Relaxed structures: Al0.25Ga0.75As/GaAs0.4375P0.5625 on GaAs(001)

Each layer is strained to the substrate's lattice, and an alloy is one quasirandom cell.

A superlattice of the two layers (Al7As33Ga41P15), relaxed in r2SCAN:
96
Lattice="7.9917 0 0 0 7.9917 0 0 0 33.2241" pbc="T T T"
Ga 4.005 3.999 0.69
Ga 7.984 4.033 0.714
Al 0.005 7.948 0.7
Ga 3.996 7.989 0.677
As 2.005 4.002 2.112
As 5.988 4.002 2.125
As 2.004 7.985 2.107
As 5.991 7.985 2.104
Al 2 1.997 3.515
Ga 5.992 1.994 3.525
Al 2.008 5.995 3.527
Ga 5.984 5.998 3.537
As 0.004 1.996 4.936
As 3.993 1.997 4.94
As 0.002 5.995 4.937
As 3.994 5.994 4.954
Ga 3.998 0.002 6.364
Ga 3.999 3.994 6.362
Ga 7.989 3.997 6.356
Ga 7.989 7.991 6.358
As 1.996 0.004 7.778
As 5.995 0.001 7.78
As 1.998 3.992 7.776
As 5.994 3.994 7.779
Al 1.996 1.999 9.196
Ga 5.993 1.999 9.198
Ga 1.997 5.993 9.188
Ga 5.994 5.992 9.194
As 0.001 1.993 10.612
As 3.993 1.996 10.613
As 0 5.998 10.612
As 3.995 5.995 10.612
Al 7.99 0.002 12.035
Ga 0 3.995 12.022
Ga 3.995 3.996 12.029
Ga 4 7.991 12.039
As 5.996 3.995 13.438
As 1.994 0.002 13.454
As 5.998 0 13.46
As 1.995 3.994 13.452
Al 1.999 1.998 14.872
Ga 5.991 2.009 14.874
Al 1.992 5.994 14.863
Ga 5.999 5.981 14.866
As 3.997 2.008 16.288
As 7.99 2.007 16.288
As 3.997 5.982 16.267
As 7.99 5.985 16.29
Ga 7.945 0.002 17.691
Ga 3.997 4.007 17.712
Ga 7.991 3.994 17.726
Ga 4.04 7.98 17.671
P 5.987 4.002 19.03
As 2.005 7.987 19.048
P 5.984 7.986 19.031
P 2.005 4.003 19.051
Ga 5.953 2.001 20.334
Ga 2.043 2.044 20.4
Ga 2 5.952 20.425
Ga 5.991 5.991 20.361
P 4.023 2.006 21.717
As 7.97 2.005 21.732
P 4.02 5.987 21.711
P 7.967 5.987 21.712
Ga 4.052 4.001 23.039
Ga 4.045 7.988 23.027
Ga 7.934 4.052 23.085
Ga 7.941 7.935 23.076
As 2.012 4.012 24.419
P 5.978 4.012 24.424
As 2.012 7.976 24.417
P 5.978 7.976 24.422
Ga 5.99 2.004 25.721
Ga 1.999 1.997 25.801
Ga 2.053 5.995 25.848
Ga 5.943 5.988 25.77
As 4.019 2.005 27.174
As 7.967 2.006 27.173
P 4.021 5.988 27.172
As 7.97 5.987 27.172
Ga 4.052 7.94 28.521
Ga 4.01 4.049 28.553
Ga 7.979 4 28.603
Ga 7.934 7.99 28.567
P 2.016 4.013 29.886
P 5.976 4.012 29.909
As 2.013 7.978 29.889
P 5.976 7.977 29.914
Ga 2.056 2.047 31.223
Ga 5.937 2.003 31.204
Ga 2.001 5.949 31.275
Ga 5.99 5.989 31.256
P 4.002 2.007 32.586
As 7.988 2.003 32.565
P 4.001 5.985 32.588
P 7.987 5.983 32.583
